Relaxed point defects in Ag2In2Te3Se (C2)

Each is one defect in a periodic cell, named by the atoms that it adds and removes. Nearby atoms may have rearranged, and its site needn't be the most stable one. Unless it was free, the lattice is the bulk crystal's, which may come from another functional.

Cd in place of one In atom (Ag24CdIn23Se12Te36, charge -1), relaxed in r2SCAN+rVV10:
96
Lattice="-1.2866 9.6181 -11.3946 13.9728 -6.412 0.0384 -8.273 -6.412 -11.4138" pbc="T T T"
Se 2.965 -1.671 -19.918
Se -3.993 1.565 -19.949
In 0.967 -0.18 -19.266
In -6.045 3.098 -19.335
Te 5.752 -4.875 -18.452
Te -1.26 -1.689 -18.464
Ag 3.62 -3.19 -17.891
Ag -3.357 0.012 -17.916
Te 1.56 -4.879 -17.078
Te -5.428 -1.658 -17.097
Te 1.556 1.535 -17.099
Te -5.424 4.738 -17.117
Ag -0.504 -3.201 -16.263
Ag -7.49 0.024 -16.288
Ag 6.511 0.029 -16.263
Ag -0.495 3.208 -16.268
Te 4.367 -8.091 -15.715
Te -2.628 -4.892 -15.711
Te 4.39 -1.677 -15.7
Te -2.619 1.521 -15.715
In -4.8 3.09 -14.951
In 2.189 -6.546 -14.913
In -4.805 -3.323 -14.914
In 2.198 -0.125 -14.932
Se 7.138 -4.825 -14.225
Se 0.143 -1.621 -14.248
Se 7.137 1.579 -14.213
Se 0.134 4.785 -14.243
In -1.911 -6.543 -13.559
In 5.08 -3.336 -13.562
In -1.912 -0.129 -13.57
In 5.083 3.077 -13.561
In -1.907 6.294 -13.558
In 5.093 -9.687 -13.518
Te 2.891 -4.879 -12.775
Te -4.083 -1.677 -12.769
Te 2.896 1.521 -12.77
Te -4.086 4.722 -12.789
Ag 0.792 -9.616 -12.215
Ag -6.197 -6.368 -12.213
Ag 7.758 -6.402 -12.192
Ag 0.786 -3.189 -12.221
Ag 7.768 -0.006 -12.2
Ag 0.781 3.216 -12.216
Te 5.719 -8.064 -11.374
Te -1.26 -4.875 -11.4
Te 5.693 -1.673 -11.378
Te -1.289 1.544 -11.397
Te 5.697 4.746 -11.384
Te -1.285 7.968 -11.401
Ag 3.641 -6.427 -10.6
Ag -3.323 -3.208 -10.573
Ag 3.628 0.004 -10.561
Ag -3.359 3.212 -10.576
Ag 3.633 6.419 -10.566
Ag 10.605 3.208 -10.531
Te 1.523 -8.108 -10.002
Te -5.452 -4.872 -10.033
Te 8.508 -4.897 -9.984
Te 1.505 -1.685 -10.007
Te 8.486 1.505 -10
Te 1.505 4.731 -10.008
Cd 6.31 -9.761 -9.193
In -0.654 -6.559 -9.229
In 6.318 -3.355 -9.212
In -0.677 -0.128 -9.215
In 6.323 3.081 -9.203
In -0.67 6.31 -9.217
Se 4.261 -4.851 -8.554
Se -2.722 -1.617 -8.547
Se 11.258 -1.621 -8.521
Se 4.266 1.579 -8.537
In 2.23 -3.344 -7.865
In 2.222 3.086 -7.855
In 9.171 -6.559 -7.805
In 9.207 -0.125 -7.842
Te 0.042 -4.895 -7.079
Te 7.021 -1.691 -7.063
Te 0.045 1.524 -7.072
Te 7.028 -8.097 -7.046
Ag 4.924 -6.41 -6.518
Ag -2.073 -3.198 -6.529
Ag 11.904 -3.19 -6.493
Ag 4.911 0.009 -6.507
Te 9.846 -4.855 -5.663
Te 2.845 -1.671 -5.689
Ag 7.763 -3.202 -4.853
Ag 0.786 0.012 -4.862
Te 5.64 -4.895 -4.31
Te -1.335 -1.689 -4.322
In 10.465 -6.524 -3.49
In 3.478 -3.334 -3.508
Se 8.408 -1.634 -2.827
Se 1.415 1.59 -2.845
Te 11.191 -4.888 -1.353
Te 4.169 -1.68 -1.37

One interstitial H atom (Ag12HIn12Se6Te18, charge +1), loosely relaxed in r2SCAN+rVV10:
49
Lattice="-4.1365 9.6181 -5.7069 4.1365 9.6181 5.7069 5.6998 0 -11.3755" pbc="T T T"
H 0.483 10.635 -13.191
Te 2.96 7.888 -12.84
Te 2.887 14.373 -12.751
Ag 0.902 9.208 -11.705
Te 5.672 4.762 -11.401
Te 5.707 11.145 -11.359
Ag 3.621 6.451 -10.567
Ag 3.686 12.859 -10.594
Te 1.545 11.193 -9.987
In 6.497 3.185 -9.263
In 6.316 9.473 -9.19
In 6.319 15.845 -9.248
Se 4.209 1.76 -8.763
Se 4.256 7.995 -8.542
Se 4.278 14.378 -8.528
In 2.219 9.49 -7.854
In 2.216 15.859 -7.898
In 2.065 3.189 -7.8
Te 0.044 7.925 -7.087
Te 7.016 11.151 -7.064
Te 0.023 14.341 -7.085
Ag 4.902 6.451 -6.523
Ag -2.063 9.611 -6.533
Ag 4.898 12.831 -6.486
Te 2.869 4.762 -5.66
Te 2.846 11.153 -5.692
Te 2.701 17.517 -5.677
Ag 7.764 9.549 -4.951
Ag 0.797 6.441 -4.878
Ag 0.802 12.855 -4.893
Te -1.285 11.12 -4.353
Te 5.651 7.92 -4.307
Te 5.638 14.375 -4.319
In 3.442 3.062 -3.5
In 3.47 9.482 -3.538
In 3.432 15.894 -3.507
Se 1.431 7.994 -2.852
Se 1.413 1.566 -2.826
Se 1.404 14.384 -2.838
In -0.633 3.07 -2.187
In -0.58 9.519 -2.171
In -0.62 15.91 -2.183
Te 4.135 11.123 -1.367
Ag 2.051 6.424 -0.831
Ag 2.041 12.845 -0.803
Te 0.028 17.546 -0.01
Ag 4.847 9.672 0.867
Te 2.78 7.918 1.379
Te 2.836 14.34 1.371

One interstitial H atom (Ag12HIn12Se6Te18, charge -1), relaxed in r2SCAN+rVV10:
49
Lattice="-4.1365 9.6181 -5.7069 4.1365 9.6181 5.7069 5.6998 0 -11.3755" pbc="T T T"
Te 3.109 14.541 -12.87
Te 2.9 7.934 -12.755
Ag 0.818 9.7 -12.264
Te 5.667 4.739 -11.376
Te 5.621 11.149 -11.335
Te 5.629 17.585 -11.299
Ag 3.573 12.959 -10.676
Ag 3.564 6.375 -10.552
Te 1.546 11.165 -10.017
In 6.288 9.484 -9.182
In 6.309 15.897 -9.19
In 6.369 3.181 -9.133
Se 4.278 1.696 -8.529
Se 4.275 7.95 -8.53
Se 4.276 14.366 -8.534
In 2.184 3.182 -7.931
In 2.261 9.484 -7.882
In 2.242 15.895 -7.878
Te 0.04 14.345 -7.091
Te 0.107 7.988 -7.006
Te 7.007 11.164 -7.048
Ag 4.997 6.371 -6.513
Ag -2.107 9.581 -6.491
Ag 4.977 12.956 -6.394
Te 2.917 17.579 -5.768
Te 2.887 4.742 -5.689
Te 2.931 11.147 -5.728
Ag 0.77 12.7 -4.986
Ag 0.823 6.398 -4.861
Ag 7.726 9.707 -4.793
Te 5.648 7.934 -4.309
Te -1.39 11.129 -4.309
Te 5.451 14.538 -4.2
In 3.464 3.056 -3.523
In 3.476 9.505 -3.52
In 3.051 16.082 -3.361
Se 1.424 1.544 -2.845
Se 1.423 8.019 -2.847
Se 1.429 14.057 -2.843
H 1.411 17.073 -2.843
In -0.192 16.086 -2.329
In -0.615 3.058 -2.169
In -0.627 9.505 -2.167
Te 4.245 11.127 -1.38
Ag 2.028 6.397 -0.839
Ag 2.086 12.697 -0.703
Ag 4.952 9.576 0.807
Te 2.743 7.983 1.312
Te 2.812 14.348 1.4

One interstitial Li atom (Ag12In12LiSe6Te18, charge -1), loosely relaxed in r2SCAN+rVV10:
49
Lattice="-4.1365 9.6181 -5.7069 4.1365 9.6181 5.7069 5.6998 0 -11.3755" pbc="T T T"
Te 2.943 7.93 -12.774
Ag 0.749 9.641 -12.275
Ag 3.616 12.806 -10.692
Ag 3.743 6.348 -10.583
Te 1.56 11.088 -9.962
Te 1.481 4.914 -9.894
Li 1.407 7.876 -9.943
In 6.365 3.042 -9.238
In 6.372 9.434 -9.221
In 6.323 15.907 -9.239
Se 4.278 1.57 -8.609
Se 4.199 8.141 -8.576
Se 4.283 14.39 -8.635
In 2.284 3.145 -7.933
In 2.317 15.992 -7.885
In 2.368 9.828 -7.488
Te 0.295 8.033 -7.314
Te 0.107 14.399 -7.166
Te 7.095 11.181 -7.125
Te 6.656 4.719 -7.025
Ag -2.012 9.378 -6.73
Ag 4.622 6.565 -6.526
Ag 5.241 13.14 -6.513
Te 2.711 4.745 -5.662
Te 2.99 17.437 -5.628
Te 3.125 11.523 -5.442
Ag 0.602 12.646 -5.118
Ag 0.767 6.681 -4.997
Ag 7.793 9.611 -4.937
Te -1.477 10.913 -4.45
Te 5.633 7.968 -4.352
Te -1.246 4.849 -4.331
In 3.53 3.085 -3.573
In 3.539 9.592 -3.438
In 2.79 15.506 -3.04
Se 1.477 8.066 -2.855
Se 1.487 1.593 -2.848
Se 0.622 13.689 -2.687
In -0.55 3.115 -2.229
In -0.585 9.55 -2.182
In -0.868 15.696 -2.098
Te 4.301 11.165 -1.267
Ag 2.162 6.522 -0.813
Ag 2.178 12.845 -0.725
Te -0.02 17.484 -0.091
Te 0.14 4.745 -0.041
Te 0.048 11.139 0.031
Ag 5.11 9.537 0.858
Te 2.912 7.898 1.471

One interstitial S atom (Ag12In12SSe6Te18, charge -2), loosely relaxed in r2SCAN+rVV10:
49
Lattice="-4.1365 9.6181 -5.7069 4.1365 9.6181 5.7069 5.6998 0 -11.3755" pbc="T T T"
Te 2.932 7.943 -12.824
Ag 0.941 9.735 -12.107
Ag 3.763 6.484 -10.65
Ag 3.685 12.854 -10.647
Te 1.583 11.193 -9.866
Te 1.771 4.807 -9.83
In 6.391 15.961 -9.33
In 6.377 3.046 -9.214
In 6.293 9.491 -9.156
Se 4.418 14.462 -8.721
Se 4.381 1.5 -8.539
Se 4.317 7.91 -8.527
In 2.335 3.001 -7.866
In 2.199 9.318 -7.853
In 2.349 15.797 -7.582
Te -0.038 7.803 -7.232
Te 6.946 4.746 -7.072
Te 6.917 11.202 -7.039
Ag -1.954 9.649 -6.515
Ag 4.851 6.456 -6.383
Ag 4.934 12.991 -6.379
Te 2.851 4.647 -5.691
Te 2.853 10.888 -5.689
S 2.854 14.228 -5.691
Te 2.853 17.904 -5.692
Ag 0.852 6.457 -5.003
Ag 0.769 12.993 -5.003
Ag 7.659 9.649 -4.87
Te -1.243 4.747 -4.315
Te -1.212 11.201 -4.344
Te 5.745 7.799 -4.155
In 3.36 15.799 -3.801
In 3.37 3.001 -3.518
In 3.508 9.314 -3.529
Se 1.387 7.908 -2.857
Se 1.323 1.501 -2.845
Se 1.287 14.465 -2.664
In -0.673 3.049 -2.171
In -0.589 9.489 -2.228
In -0.687 15.962 -2.054
Te 3.938 4.805 -1.552
Te 4.121 11.194 -1.518
Ag 1.947 6.484 -0.734
Ag 2.017 12.856 -0.741
Te 0.004 4.663 -0.005
Te 0.002 11.097 -0.004
Te 0.003 17.735 -0.004
Ag 4.764 9.737 0.723
Te 2.773 7.945 1.441

One interstitial S atom (Ag12In12SSe6Te18), loosely relaxed in r2SCAN+rVV10:
49
Lattice="-4.1365 9.6181 -5.7069 4.1365 9.6181 5.7069 5.6998 0 -11.3755" pbc="T T T"
Te 3.085 7.701 -12.634
Te 2.801 14.377 -12.619
Ag 0.957 9.313 -12.021
Te 5.653 11.144 -11.355
Te 5.677 17.568 -11.327
S 4.666 4.247 -10.454
Ag 3.658 12.85 -10.499
Ag 3.582 6.495 -10.152
Te 1.564 11.111 -10.015
In 6.345 15.891 -9.168
In 6.321 9.631 -9.099
In 6.037 2.945 -8.819
Se 4.299 14.407 -8.497
Se 4.281 8.163 -8.332
Se 4.114 1.289 -8.221
In 2.253 15.923 -7.917
In 2.137 2.971 -7.791
In 2.148 9.563 -7.782
Te 0.068 14.351 -7.169
Te -0.039 7.998 -7.029
Te 7.156 11.294 -7.012
Ag -2.163 9.723 -6.5
Ag 4.801 6.436 -6.401
Ag 4.961 12.898 -6.441
Te 2.79 4.696 -5.676
Te 2.801 11.306 -5.691
Te 2.854 17.455 -5.664
Ag 0.756 6.405 -4.907
Ag 0.604 12.81 -4.892
Ag 7.802 9.711 -4.83
Te 5.658 8.011 -4.304
Te -1.566 11.201 -4.221
Te 5.523 14.351 -4.146
In 3.482 2.991 -3.566
In 3.468 9.587 -3.594
In 3.339 15.886 -3.398
Se 1.492 1.359 -3.068
Se 1.379 8.135 -3.02
Se 1.257 14.401 -2.877
In -0.469 2.999 -2.487
In -0.696 9.515 -2.172
In -0.732 15.897 -2.102
Te 4.042 11.11 -1.342
Ag 2.27 6.811 -1.012
Ag 1.929 12.829 -0.909
Te 0.9 4.459 -0.538
Ag 4.845 9.409 0.656
Te 2.751 14.342 1.238
Te 2.676 7.921 1.465

One interstitial S atom (Ag12In12SSe6Te18, charge -1, atomic moments summing to 0.7 μB), loosely relaxed in r2SCAN+rVV10:
49
Lattice="-4.1365 9.6181 -5.7069 4.1365 9.6181 5.7069 5.6998 0 -11.3755" pbc="T T T"
Te 3.027 14.428 -12.862
Te 2.925 7.928 -12.711
Ag 0.86 9.72 -12.273
Te 5.635 11.21 -11.451
Te 5.576 4.799 -11.367
Te 5.521 17.508 -11.147
Ag 3.532 12.856 -10.667
Ag 3.527 6.445 -10.444
Te 1.488 11.136 -9.966
In 6.286 9.562 -9.285
In 6.344 3.151 -9.234
In 6.265 15.845 -9.084
Se 4.276 1.689 -8.531
Se 4.276 8.078 -8.532
Se 4.277 14.237 -8.534
In 2.289 15.843 -7.983
In 2.207 3.151 -7.831
In 2.265 9.562 -7.78
Te 7.064 11.138 -7.1
Te 0.1 14.369 -7.063
Te 0.312 7.838 -6.905
Ag 5.025 6.444 -6.621
Ag -2.06 9.353 -6.495
Ag 5.019 12.858 -6.398
Te 3.023 17.508 -5.918
Te 2.975 4.799 -5.699
Te 2.919 11.208 -5.614
Ag 0.721 12.739 -4.894
Ag 7.687 9.725 -4.789
Ag 0.876 6.28 -4.697
Te 5.626 7.929 -4.354
Te -1.428 11.072 -4.431
Te 5.524 14.429 -4.204
In 3.475 3.15 -3.504
In 3.51 9.511 -3.465
In 3.26 16.047 -3.429
Se 1.426 1.734 -2.845
Se 1.425 8.056 -2.845
Se 1.425 14.204 -2.846
S 1.425 17.762 -2.844
In -0.41 16.047 -2.261
In -0.623 3.15 -2.188
In -0.658 9.512 -2.223
Te 4.28 11.072 -1.258
Ag 1.977 6.278 -0.994
Ag 2.132 12.741 -0.798
Ag 4.909 9.357 0.81
Te 2.539 7.838 1.214
Te 2.754 14.37 1.371

One interstitial F atom (Ag12FIn12Se6Te18, charge +1), loosely relaxed in r2SCAN+rVV10:
49
Lattice="-4.1365 9.6181 -5.7069 4.1365 9.6181 5.7069 5.6998 0 -11.3755" pbc="T T T"
In 2.842 12.704 -14.696
Te 2.87 7.96 -12.762
Te 2.944 14.5 -12.65
Ag 0.713 9.419 -11.94
Te 5.549 4.414 -11.245
Ag 3.587 6.341 -10.638
Ag 3.695 12.839 -10.573
Te 1.559 11.16 -10.022
Se 4.524 2.494 -9.594
In 6.223 9.425 -9.25
In 6.286 15.895 -9.163
Se 4.226 7.896 -8.572
Se 4.217 14.419 -8.531
In 2.229 9.46 -7.896
In 2.159 15.908 -7.861
In 2.265 3.007 -7.837
F 3.522 1.31 -7.582
Te 6.91 11.154 -7.187
Te 0.038 7.944 -7.089
Te -0.028 14.278 -7.112
Ag -2.025 9.709 -6.533
Ag 4.878 12.912 -6.498
Ag 4.882 6.554 -6.401
Te 2.902 4.719 -5.719
Te 2.958 11.06 -5.717
Te 2.68 17.52 -5.643
Ag 7.869 9.743 -5.019
Ag 1.046 12.911 -4.977
Ag 0.845 6.413 -4.948
Te -0.98 11.065 -4.363
Te -1.325 4.789 -4.305
Te 5.769 8.06 -4.255
Te 5.593 14.331 -4.263
In 3.447 3.009 -3.571
In 3.472 9.462 -3.47
In 3.444 15.904 -3.501
Se 1.403 1.492 -2.921
Se 1.455 7.867 -2.823
Se 1.401 14.404 -2.831
In -0.672 2.953 -2.32
In -0.558 9.397 -2.145
In -0.537 15.996 -2.108
Te 4.083 11.211 -1.399
Ag 2.029 6.332 -0.758
Ag 1.995 12.904 -0.761
Te -0.005 11.122 -0.025
Te 0.088 17.632 0.057
Ag 4.729 9.631 0.73
Te 2.712 7.865 1.398

One interstitial F atom (Ag24FIn24Se12Te36, charge -1), relaxed in r2SCAN+rVV10:
97
Lattice="-1.2866 9.6181 -11.3946 13.9728 -6.412 0.0384 -8.273 -6.412 -11.4138" pbc="T T T"
Se 2.982 -1.827 -19.918
Se -4.054 1.603 -19.934
In 1.224 0.044 -19.347
In -6.096 3.138 -19.315
Te -1.104 -1.552 -18.524
Te -8.19 1.483 -18.469
Ag -3.296 -0.012 -17.963
Ag 3.655 -3.29 -17.827
Te 1.52 -4.891 -17.067
Te -5.387 -1.662 -17.106
Te -5.399 4.743 -17.105
Te 1.525 1.57 -16.981
Ag -0.534 -3.116 -16.346
Ag -7.456 -0.03 -16.255
Ag 6.541 -0.023 -16.173
Ag -0.551 3.239 -16.231
Te 4.366 -8.101 -15.718
Te -2.598 -4.877 -15.735
Te 4.373 -1.675 -15.698
Te -2.637 1.501 -15.717
In 2.182 -6.552 -14.905
In -4.789 -3.34 -14.935
In 2.176 -0.139 -14.88
In -4.797 3.081 -14.935
Se 7.116 -4.812 -14.228
Se 0.142 -1.666 -14.219
Se 7.142 1.6 -14.177
Se 0.155 4.797 -14.225
In 5.109 -9.753 -13.576
In -1.907 -6.509 -13.565
In 5.052 -3.334 -13.554
In -1.89 -0.141 -13.576
In -1.892 6.288 -13.554
In 5.071 3.077 -13.524
Te 2.888 -4.908 -12.755
Te -4.072 -1.695 -12.784
Te -4.077 4.721 -12.783
Te 2.911 1.493 -12.725
Ag 0.75 -9.652 -12.262
Ag 7.831 -6.371 -12.219
Ag 0.781 -3.228 -12.183
Ag 7.765 -0.03 -12.192
Ag 0.805 3.201 -12.215
Ag -6.167 -6.303 -12.15
Te 5.752 -8.051 -11.468
Te -1.344 -4.833 -11.381
Te 5.7 -1.696 -11.368
Te -1.277 1.534 -11.404
Te 5.68 4.739 -11.357
Te -1.244 7.958 -11.403
Ag 3.625 -6.479 -10.571
Ag 10.593 3.132 -10.593
Ag -3.346 3.197 -10.581
Ag 3.631 6.439 -10.559
Ag -3.441 -3.22 -10.533
Ag 3.673 0.006 -10.51
Te 1.411 -8.089 -10.09
Te 8.518 -4.904 -9.972
Te -5.627 -4.758 -9.955
Te 1.549 -1.693 -10
Te 8.46 1.486 -9.988
Te 1.517 4.725 -10.015
In -0.719 -6.535 -9.233
In 6.311 -3.374 -9.196
In -0.63 -0.126 -9.235
In -0.656 6.293 -9.218
In 6.034 -9.579 -9.098
In 6.359 3.134 -9.14
Se -2.674 -1.618 -8.557
F 4.274 -8.344 -8.531
Se 4.279 -4.887 -8.528
Se 11.266 -1.628 -8.534
Se 4.3 1.606 -8.509
In 2.252 -3.371 -7.861
In 2.242 3.089 -7.861
In 9.258 -6.538 -7.819
In 9.215 -0.14 -7.842
Te 0.046 -4.901 -7.082
Te 7.032 -1.709 -7.062
Te 0.063 1.522 -7.085
Te 7.132 -8.093 -6.96
Ag 4.947 -6.463 -6.47
Ag -2.047 -3.195 -6.526
Ag 11.93 -3.197 -6.51
Ag 4.929 -0.004 -6.502
Te 9.865 -4.853 -5.658
Te 2.858 -1.684 -5.695
Ag 7.766 -3.223 -4.852
Ag 0.792 -0.018 -4.893
Te 5.65 -4.895 -4.279
Te -1.332 -1.69 -4.312
In 10.472 -6.526 -3.486
In 3.491 -3.309 -3.49
Se 1.441 1.551 -2.879
Se 8.387 -1.625 -2.845
Te 4.168 -1.635 -1.352
Te 11.185 -4.881 -1.349

One interstitial Cl atom (Ag12ClIn12Se6Te18, charge -1), relaxed in r2SCAN+rVV10:
49
Lattice="-4.1365 9.6181 -5.7069 4.1365 9.6181 5.7069 5.6998 0 -11.3755" pbc="T T T"
Te 2.811 7.989 -12.824
Ag 0.703 9.679 -12.148
Cl 5.68 1.467 -11.375
Te 5.678 4.954 -11.363
Te 5.675 11.131 -11.369
Te 5.692 17.411 -11.363
Ag 3.53 6.505 -10.62
Ag 3.657 12.883 -10.61
Te 1.548 11.18 -9.994
In 6.246 3.049 -9.31
In 6.254 9.476 -9.212
In 6.3 15.822 -9.185
Se 4.212 7.978 -8.54
Se 4.211 14.385 -8.515
Se 4.161 1.607 -8.439
In 2.197 9.5 -7.863
In 2.195 15.91 -7.857
In 2.165 3.106 -7.8
Te 6.83 11.208 -7.165
Te 6.967 4.695 -7.104
Te 0.026 7.937 -7.078
Ag 4.913 6.439 -6.523
Ag -1.964 9.681 -6.449
Ag 4.789 12.883 -6.449
Te 2.817 4.824 -5.691
Te 2.81 11.123 -5.677
Te 2.821 17.557 -5.679
Ag 0.718 6.438 -4.857
Ag 7.649 9.62 -4.928
Ag 0.842 12.915 -4.912
Te 5.613 7.926 -4.293
Te 5.629 14.353 -4.276
Te -1.179 11.216 -4.181
In 3.486 3.127 -3.572
In 3.441 9.488 -3.504
In 3.452 15.906 -3.505
Se 1.489 1.63 -2.933
Se 1.427 7.965 -2.826
Se 1.432 14.391 -2.835
In -0.657 15.828 -2.157
In -0.61 9.465 -2.142
In -0.603 3.058 -2.045
Te 4.146 4.752 -1.385
Te 4.1 11.165 -1.371
Ag 2.002 12.874 -0.756
Ag 2.115 6.528 -0.727
Ag 4.938 9.685 0.797
Te 2.836 7.997 1.482
Te 2.809 14.308 1.452

One interstitial Cl atom (Ag12ClIn12Se6Te18, charge +1), loosely relaxed in r2SCAN+rVV10:
49
Lattice="-4.1365 9.6181 -5.7069 4.1365 9.6181 5.7069 5.6998 0 -11.3755" pbc="T T T"
Te 2.966 7.921 -12.882
Ag 0.86 9.434 -11.976
Te 5.657 11.198 -11.428
Te 5.685 17.511 -11.371
Te 5.544 4.513 -11.289
Ag 3.641 12.915 -10.564
Ag 3.769 7.015 -10.49
Te 2.734 4.492 -10.448
Te 1.539 11.181 -9.997
In 6.309 9.505 -9.307
In 6.271 15.811 -9.219
In 6.376 2.87 -9.087
Se 4.189 14.408 -8.464
Se 4.433 1.287 -8.401
Se 4.311 8.141 -8.305
In 2.486 2.975 -8.007
In 2.187 9.599 -7.815
In 2.073 15.86 -7.841
Te 0.074 7.916 -7.055
Te 7.11 10.945 -7.085
Te 6.82 4.707 -7.035
Ag 5.02 12.666 -6.718
Ag -2.094 9.559 -6.532
Ag 4.702 6.364 -6.366
Te 2.664 4.655 -5.75
Te 2.851 11.242 -5.663
Te 2.741 17.593 -5.732
Ag 0.773 12.942 -4.906
Ag 0.696 6.414 -4.813
Ag 7.803 9.554 -4.787
Te -1.268 11.131 -4.405
Te 5.631 7.915 -4.294
Cl 4.238 14.074 -3.919
In 3.406 3.026 -3.596
In 3.476 9.516 -3.532
In 2.975 16.16 -3.399
Se 1.422 1.457 -2.894
Se 1.434 7.996 -2.855
Se 1.127 14.453 -2.768
In -0.631 2.928 -2.264
In -0.585 9.526 -2.237
In -0.901 15.942 -2.13
Te 4.244 11.257 -1.5
Te 3.98 4.694 -1.412
Ag 2.045 12.829 -0.877
Ag 1.868 6.388 -0.806
Ag 4.789 9.686 0.685
Te 2.739 7.897 1.313
Te 2.766 14.276 1.381

One interstitial Cl atom (Ag12ClIn12Se6Te18, atomic moments summing to 0.7 μB), relaxed in r2SCAN+rVV10:
49
Lattice="-4.1365 9.6181 -5.7069 4.1365 9.6181 5.7069 5.6998 0 -11.3755" pbc="T T T"
Te 2.939 14.359 -12.808
Te 2.914 7.92 -12.732
Ag 0.854 9.689 -12.238
Te 5.621 4.765 -11.37
Te 5.649 11.192 -11.421
Te 5.557 17.524 -11.221
Ag 3.577 12.846 -10.6
Ag 3.587 6.431 -10.494
Te 1.51 11.129 -9.97
In 6.284 9.527 -9.26
In 6.313 3.108 -9.226
In 6.297 15.857 -9.131
Se 4.275 1.613 -8.532
Se 4.277 8.033 -8.532
Se 4.276 14.312 -8.532
In 2.255 15.859 -7.935
In 2.237 3.108 -7.838
In 2.268 9.527 -7.806
Te 7.042 11.129 -7.095
Te 0.07 14.36 -7.066
Te 0.25 7.861 -6.941
Ag 4.966 6.43 -6.571
Ag 4.975 12.846 -6.463
Ag -2.068 9.509 -6.442
Te 2.993 17.525 -5.844
Te 2.93 4.765 -5.694
Te 2.901 11.193 -5.645
Ag 0.788 12.807 -4.887
Ag 7.698 9.689 -4.826
Ag 0.861 6.321 -4.74
Te -1.361 11.131 -4.371
Te 5.636 7.921 -4.333
Te 5.614 14.361 -4.257
In 3.49 3.123 -3.511
In 3.497 9.501 -3.494
In 3.42 15.969 -3.457
Se 1.426 1.713 -2.844
Se 1.425 8.039 -2.845
Se 1.425 14.319 -2.846
Cl 1.426 17.775 -2.844
In -0.638 3.123 -2.179
In -0.647 9.501 -2.196
In -0.569 15.971 -2.234
Te 4.211 11.13 -1.318
Ag 1.99 6.321 -0.951
Ag 2.062 12.806 -0.806
Ag 4.919 9.511 0.754
Te 2.602 7.863 1.248
Te 2.782 14.359 1.375

One interstitial B atom (Ag12BIn12Se6Te18, charge +3), loosely relaxed in r2SCAN+rVV10:
49
Lattice="-4.1365 9.6181 -5.7069 4.1365 9.6181 5.7069 5.6998 0 -11.3755" pbc="T T T"
Te 2.836 8.04 -12.818
Ag 0.728 9.724 -12.21
Te 5.561 11.2 -11.379
Ag 3.763 6.333 -10.972
Ag 3.592 12.983 -10.475
Te 1.557 11.167 -10.018
Te 1.541 4.978 -9.708
In 6.943 9.894 -9.422
In 6.356 3.012 -9.154
In 6.387 15.901 -9.182
Se 4.247 1.556 -8.588
Se 3.728 7.691 -8.498
Se 4.295 14.506 -8.493
B 1.983 6.784 -8.447
In 2.172 15.934 -7.945
In 2.262 2.976 -7.684
In 2.242 9.812 -7.733
Te 0.317 7.668 -7.308
Te 0.066 14.357 -7.064
Te 6.918 4.717 -7.024
Te 7.161 11.15 -6.987
Ag 4.97 12.739 -6.779
Ag 4.764 6.333 -6.426
Ag -2.341 9.836 -6.402
Te 2.797 17.637 -5.787
Te 2.812 4.635 -5.535
Te 2.974 11.322 -5.541
Ag 7.899 9.515 -4.864
Ag 0.794 12.866 -4.896
Ag 0.773 6.357 -4.821
Te 5.678 7.948 -4.406
Te -1.263 11.139 -4.306
In 3.055 15.831 -3.734
In 3.546 9.465 -3.502
In 3.51 3.002 -3.408
Se 1.433 1.515 -2.872
Se 1.439 8.028 -2.942
Se 1.254 14.316 -2.762
In -0.594 9.463 -2.186
In -0.507 3.141 -2.137
In -0.753 15.881 -2.114
Te 4.119 11.146 -1.364
Ag 2.078 6.438 -1.005
Ag 1.997 12.788 -0.747
Te 0.159 4.72 0.048
Te 0.097 17.488 -0.024
Ag 4.838 9.61 0.816
Te 2.819 7.793 1.309
Te 2.808 14.308 1.399

One interstitial B atom (Ag12BIn12Se6Te18, charge +1), relaxed in r2SCAN+rVV10:
49
Lattice="-4.1365 9.6181 -5.7069 4.1365 9.6181 5.7069 5.6998 0 -11.3755" pbc="T T T"
Te 2.962 7.838 -12.777
Te 2.936 14.145 -12.799
Ag 0.899 9.59 -12.328
Te 5.595 17.56 -11.472
Te 5.632 4.914 -11.25
Ag 3.666 12.749 -10.494
Ag 3.462 6.449 -10.382
Te 1.575 10.989 -10.003
In 6.372 9.483 -9.379
In 6.381 2.982 -9.337
In 6.284 15.97 -9.297
Se 4.313 1.568 -8.543
Se 4.31 8.091 -8.534
Se 4.32 14.403 -8.544
In 2.237 2.973 -7.761
In 2.351 15.97 -7.807
In 2.248 9.492 -7.702
Ag -2.188 9.205 -7.177
Te 0.142 7.747 -7.05
Te 7.039 10.982 -7.079
Te 0.244 14.342 -6.991
Ag 5.117 6.42 -6.692
Ag 4.952 12.742 -6.59
Te 2.945 4.895 -5.823
Te 2.879 11.164 -5.555
Te 3.017 17.558 -5.624
Ag 0.634 12.641 -4.771
Ag 0.784 6.317 -4.728
Ag 7.712 9.587 -4.746
Te -1.47 10.877 -4.623
Te 5.647 7.832 -4.321
Te 5.664 14.15 -4.286
In 4.046 3.467 -3.722
In 3.533 15.757 -3.531
In 3.567 9.471 -3.407
B 1.44 1.052 -2.883
Se 1.448 14.298 -2.856
Se 1.47 2.88 -2.78
Se 1.456 8.002 -2.847
In -0.656 9.479 -2.307
In -0.637 15.757 -2.183
In -1.152 3.475 -1.979
Te 4.376 10.881 -1.094
Ag 2.119 6.287 -0.981
Ag 2.259 12.637 -0.942
Te 0.027 11.154 -0.143
Te 2.765 7.737 1.326
Te 2.689 14.333 1.277
Ag 5.079 9.225 1.406
